Relaxed crystal structures

CaGe3Br8 (R-3m), relaxed in r2SCAN+rVV10:
{"group": "R-3m", "cell": {"a": 4.047, "c": 75.721}, "sites": [["Ca", "3a", 0, 0, 0], ["Ge", "3b", 0, 0, 0.5], ["Ge", "6c", 0, 0, 0.084], ["Br", "6c", 0, 0, 0.1876], ["Br", "6c", 0, 0, 0.2702], ["Br", "6c", 0, 0, 0.3551], ["Br", "6c", 0, 0, 0.4383]]}

CaHf3Se6Cl2 (R-3m), relaxed in r2SCAN+rVV10:
{"group": "R-3m", "cell": {"a": 3.794, "c": 74.493}, "sites": [["Ca", "3a", 0, 0, 0], ["Hf", "3b", 0, 0, 0.5], ["Hf", "6c", 0, 0, 0.4171], ["Cl", "6c", 0, 0, 0.354], ["Se", "6c", 0, 0, 0.0631], ["Se", "6c", 0, 0, 0.2289], ["Se", "6c", 0, 0, 0.146]]}

Ca3HfTe2Br6 (R-3m), relaxed in r2SCAN+rVV10:
{"group": "R-3m", "cell": {"a": 4.129, "c": 78.057}, "sites": [["Hf", "3a", 0, 0, 0], ["Ca", "3b", 0, 0, 0.5], ["Ca", "6c", 0, 0, 0.4184], ["Te", "6c", 0, 0, 0.3548], ["Br", "6c", 0, 0, 0.0646], ["Br", "6c", 0, 0, 0.2276], ["Br", "6c", 0, 0, 0.1461]]}

CaZr3Se6Cl2 (R-3m), relaxed in r2SCAN+rVV10:
{"group": "R-3m", "cell": {"a": 3.829, "c": 74.229}, "sites": [["Ca", "3a", 0, 0, 0], ["Zr", "3b", 0, 0, 0.5], ["Zr", "6c", 0, 0, 0.4171], ["Cl", "6c", 0, 0, 0.3539], ["Se", "6c", 0, 0, 0.0629], ["Se", "6c", 0, 0, 0.2287], ["Se", "6c", 0, 0, 0.1458]]}

CaHf3S6F2 (R-3m), relaxed in r2SCAN+rVV10:
{"group": "R-3m", "cell": {"a": 3.63, "c": 64.714}, "sites": [["Ca", "3a", 0, 0, 0], ["Hf", "3b", 0, 0, 0.5], ["Hf", "6c", 0, 0, 0.4091], ["F", "6c", 0, 0, 0.3473], ["S", "6c", 0, 0, 0.0536], ["S", "6c", 0, 0, 0.2353], ["S", "6c", 0, 0, 0.1444]]}

CaHf3Se6Cl2 (R-3m), relaxed in r2SCAN:
{"group": "R-3m", "cell": {"a": 3.816, "c": 77.641}, "sites": [["Ca", "3a", 0, 0, 0], ["Hf", "3b", 0, 0, 0.5], ["Hf", "6c", 0, 0, 0.4172], ["Cl", "6c", 0, 0, 0.3531], ["Se", "6c", 0, 0, 0.0641], ["Se", "6c", 0, 0, 0.2297], ["Se", "6c", 0, 0, 0.1469]]}
